Relaxed surfaces of GdMgGa (P-62m)

Miller indices refer to the conventional cell with roughly a = 7.3 Å, c = 4.5 Å. A slab's termination, or an adsorbate's site, needn't be the most stable one. Unless it was free, the lattice is the bulk crystal's, which may come from another functional.

A (11-20) slab (12 Ga, 12 Gd and 12 Mg atoms, net moment 0.2 μB), relaxed in r2SCAN with the first 13 atoms held:
36
Lattice="4.4488 0 0 0 12.6641 0 0 0 29.0654" pbc="T T F"
Ga 0 0 12.256
Ga 2.224 4.219 12.25
Ga 2.224 8.445 12.25
Gd 0 6.332 12.817
Gd 0 2.695 13.806
Gd 0 9.969 13.806
Mg 2.224 0 14.038
Mg 2.224 4.795 15.028
Mg 2.224 7.869 15.028
Ga 2.224 2.113 15.919
Ga 0 6.332 15.924
Ga 2.224 10.551 15.919
Gd 0 0 16.486
Mg 2.224 4.714 7.822
Mg 2.224 7.95 7.822
Ga 0 6.332 8.556
Ga 2.224 2.047 8.659
Ga 2.224 10.617 8.659
Gd 0 0 9.146
Gd 0 3.638 10.074
Gd 0 9.026 10.074
Mg 2.224 6.332 10.357
Mg 2.224 1.531 11.4
Mg 2.224 11.133 11.4
Gd 0 3.635 17.469
Gd 0 9.029 17.469
Mg 2.224 6.332 17.717
Mg 2.224 1.528 18.694
Mg 2.224 11.136 18.694
Ga 0 0 19.581
Ga 2.224 4.21 19.695
Ga 2.224 8.454 19.695
Gd 0 6.332 20.099
Gd 0 2.636 21.022
Gd 0 10.028 21.022
Mg 2.224 0 21.476

A (20-21) slab (24 Ga, 24 Gd and 24 Mg atoms, net moment 1.1 μB), relaxed in r2SCAN with the first 34 atoms held:
72
Lattice="11.5328 0 0 -4.6684 13.8718 0 0 0 25.7162" pbc="T T F"
Ga 6.383 5.978 11.137
Ga 4.049 12.913 11.137
Gd 3.323 6.597 11.178
Gd 0.988 13.533 11.178
Mg 1.754 3.486 11.534
Mg -0.58 10.422 11.534
Gd -0.11 0.521 11.562
Mg 8.15 1.771 11.604
Ga -1.096 3.47 11.571
Gd -2.444 7.457 11.562
Mg 5.816 8.707 11.604
Ga -3.43 10.405 11.571
Ga 2.951 0.965 11.997
Gd 5.028 3.293 11.966
Ga 0.617 7.901 11.997
Gd 2.694 10.229 11.966
Mg 8.15 4.578 12.858
Mg 5.816 11.514 12.858
Ga 2.951 4.822 13.721
Ga 0.617 11.758 13.721
Gd -0.11 5.442 13.762
Gd -2.444 12.378 13.762
Mg 9.855 2.331 14.118
Gd 5.657 6.302 14.147
Mg 7.52 9.267 14.118
Gd 3.323 13.237 14.147
Mg 4.718 0.616 14.188
Ga 7.005 2.315 14.155
Mg 2.384 7.552 14.188
Ga 4.67 9.25 14.155
Gd 1.596 2.138 14.55
Ga 8.717 6.746 14.581
Gd -0.739 9.074 14.55
Ga 6.383 13.682 14.581
Mg 1.319 13.698 7.953
Ga 0.561 0.204 8.69
Gd 9.127 0.807 8.696
Ga -1.792 7.106 8.684
Gd 6.806 7.774 8.72
Mg 0.19 2.958 8.874
Mg 5.107 4.636 8.917
Mg -2.051 9.832 8.863
Mg 2.941 11.46 8.852
Gd 1.105 8.511 9.018
Gd 3.304 1.774 9.054
Ga 2.411 4.642 9.064
Ga 0.209 11.427 9.086
Ga 6.375 2.166 9.368
Gd 8.427 4.489 9.421
Gd 6.174 11.409 9.445
Ga 4.112 9.066 9.453
Mg 0.096 5.704 10.239
Mg -2.174 12.652 10.164
Mg 2.362 10.307 15.465
Mg 4.665 3.367 15.551
Gd 7.984 4.336 16.321
Ga -2.862 10.574 16.274
Gd 5.633 11.216 16.28
Ga -0.516 3.697 16.392
Ga 3.516 0.937 16.651
Gd 2.223 5.283 16.658
Ga 1.178 8.082 16.673
Gd -0.102 11.943 16.696
Mg -0.969 6.44 16.829
Mg -3.355 13.199 16.848
Mg 6.29 1.059 16.887
Mg 3.985 8.093 16.866
Gd 9.703 0.909 17.015
Ga 5.345 5.67 17.037
Gd 7.405 7.878 17.023
Ga 3.006 12.54 17.035
Mg 1.291 2.139 17.75

A (0001) slab (18 Ga, 18 Gd and 18 Mg atoms), relaxed in r2SCAN with the first 18 atoms held:
54
Lattice="7.3376 0 0 0 12.6641 0 0 0 26.5019" pbc="T T F"
Ga 0.003 0 12.139
Gd 4.234 0 12.139
Gd 1.554 2.695 12.139
Gd 5.222 3.637 12.139
Gd 0.565 6.332 12.139
Ga 3.672 6.332 12.139
Gd 5.222 9.027 12.139
Gd 1.554 9.969 12.139
Mg 1.785 0 14.363
Mg 6.444 1.537 14.363
Ga 3.667 2.113 14.363
Ga 7.335 4.219 14.363
Mg 2.775 4.795 14.363
Mg 5.454 6.332 14.363
Mg 2.775 7.869 14.363
Ga 7.335 8.445 14.363
Ga 3.667 10.551 14.363
Mg 6.444 11.127 14.363
Ga 0.01 0 7.598
Ga 3.679 6.332 7.598
Gd 4.307 0 7.771
Gd 1.513 2.651 7.77
Gd 5.181 3.681 7.77
Gd 0.638 6.332 7.771
Gd 5.181 8.983 7.77
Gd 1.513 10.013 7.77
Mg 1.771 0 9.881
Mg 6.452 1.524 9.888
Ga 3.664 2.114 9.877
Ga 7.333 4.218 9.877
Mg 2.783 4.808 9.888
Mg 5.439 6.332 9.881
Mg 2.783 7.856 9.888
Ga 7.333 8.446 9.877
Ga 3.664 10.55 9.877
Mg 6.452 11.14 9.888
Gd 4.265 0 16.579
Ga 7.337 0 16.594
Gd 1.546 2.666 16.606
Gd 5.215 3.666 16.606
Gd 0.596 6.332 16.579
Ga 3.668 6.332 16.594
Gd 5.215 8.998 16.606
Gd 1.546 9.998 16.606
Ga 3.651 2.109 18.55
Ga 7.32 4.223 18.55
Ga 7.32 8.441 18.55
Ga 3.651 10.555 18.55
Mg 1.845 0 18.795
Mg 6.411 1.585 18.807
Mg 2.742 4.747 18.807
Mg 5.514 6.332 18.795
Mg 2.742 7.917 18.807
Mg 6.411 11.079 18.807

A (21-31) slab (30 Ga, 30 Gd and 30 Mg atoms), relaxed in r2SCAN with the first 34 atoms held:
90
Lattice="13.4228 0 0 -4.4234 14.5739 0 0 0 25.6222" pbc="T T F"
Gd 10.474 5.122 11.345
Gd 1.551 12.408 11.345
Gd 7.043 3.582 11.592
Ga 7.743 6.615 11.559
Gd -1.88 10.869 11.592
Ga -1.18 13.902 11.559
Mg 9.761 1.755 11.942
Ga 3.025 7.218 11.916
Mg 0.838 9.042 11.942
Ga 7.525 14.504 11.916
Ga 7.23 0.538 12.264
Ga -1.693 7.825 12.264
Mg 3.762 4.507 12.4
Mg 8.262 11.794 12.4
Mg -0.762 2.636 12.455
Mg 3.738 9.923 12.455
Gd 0.482 5.665 12.806
Gd 4.982 12.952 12.806
Gd 4.5 1.461 13.458
Gd 8.999 8.748 13.458
Ga 1.769 2.955 13.672
Gd 5.568 7.209 13.706
Ga 6.269 10.242 13.672
Gd -3.355 14.496 13.706
Ga 10.474 3.557 14.03
Ga 1.551 10.844 14.03
Mg 8.286 5.382 14.055
Mg -0.637 12.669 14.055
Ga 5.756 4.165 14.378
Ga -3.167 11.452 14.378
Mg 11.211 0.847 14.513
Mg 2.288 8.134 14.513
Mg 11.187 6.262 14.568
Mg 2.264 13.549 14.568
Mg 3.771 1.661 7.839
Mg 8.271 8.948 7.839
Ga 10.427 7.165 7.886
Ga 1.504 14.452 7.886
Ga 1.243 0.599 8.202
Mg 11.145 4.628 8.178
Ga 5.743 7.886 8.202
Mg 2.222 11.915 8.178
Mg 6.764 2.439 8.34
Mg -2.159 9.726 8.34
Gd 7.917 5.694 8.666
Gd -1.006 12.981 8.666
Gd 11.989 1.514 9.311
Gd 3.066 8.801 9.311
Ga 9.256 2.984 9.406
Ga 0.333 10.271 9.406
Gd -0.423 7.206 9.494
Gd 4.077 14.493 9.494
Mg 2.333 5.258 9.728
Mg 6.833 12.545 9.728
Ga 4.569 3.551 9.798
Ga 9.069 10.838 9.798
Ga -0.236 4.198 10.126
Ga 4.263 11.484 10.126
Mg 5.233 0.853 10.361
Mg 5.181 6.243 10.378
Mg 9.733 8.14 10.361
Mg -3.742 13.53 10.378
Gd 1.99 2.062 10.693
Gd 6.49 9.349 10.693
Gd 7.953 2.008 14.878
Gd -0.97 9.295 14.878
Gd 3.038 5.079 15.6
Gd 7.538 12.366 15.6
Gd -0.415 3.523 15.794
Ga 0.287 6.504 15.789
Gd 4.084 10.81 15.794
Ga 4.787 13.791 15.789
Mg 2.308 1.675 16.223
Ga 8.987 7.184 16.176
Mg 6.808 8.962 16.223
Ga 0.064 14.471 16.176
Ga 13.213 0.486 16.504
Ga 4.29 7.773 16.504
Mg 5.222 2.548 16.716
Mg 9.685 4.485 16.729
Mg 9.722 9.835 16.716
Mg 0.762 11.772 16.729
Gd 6.46 5.594 16.971
Gd -2.463 12.881 16.971
Gd 10.385 1.243 17.55
Gd 1.462 8.53 17.55
Gd -1.812 7.194 17.745
Gd 2.687 14.481 17.745
Ga 7.788 2.763 17.8
Ga -1.135 10.05 17.8
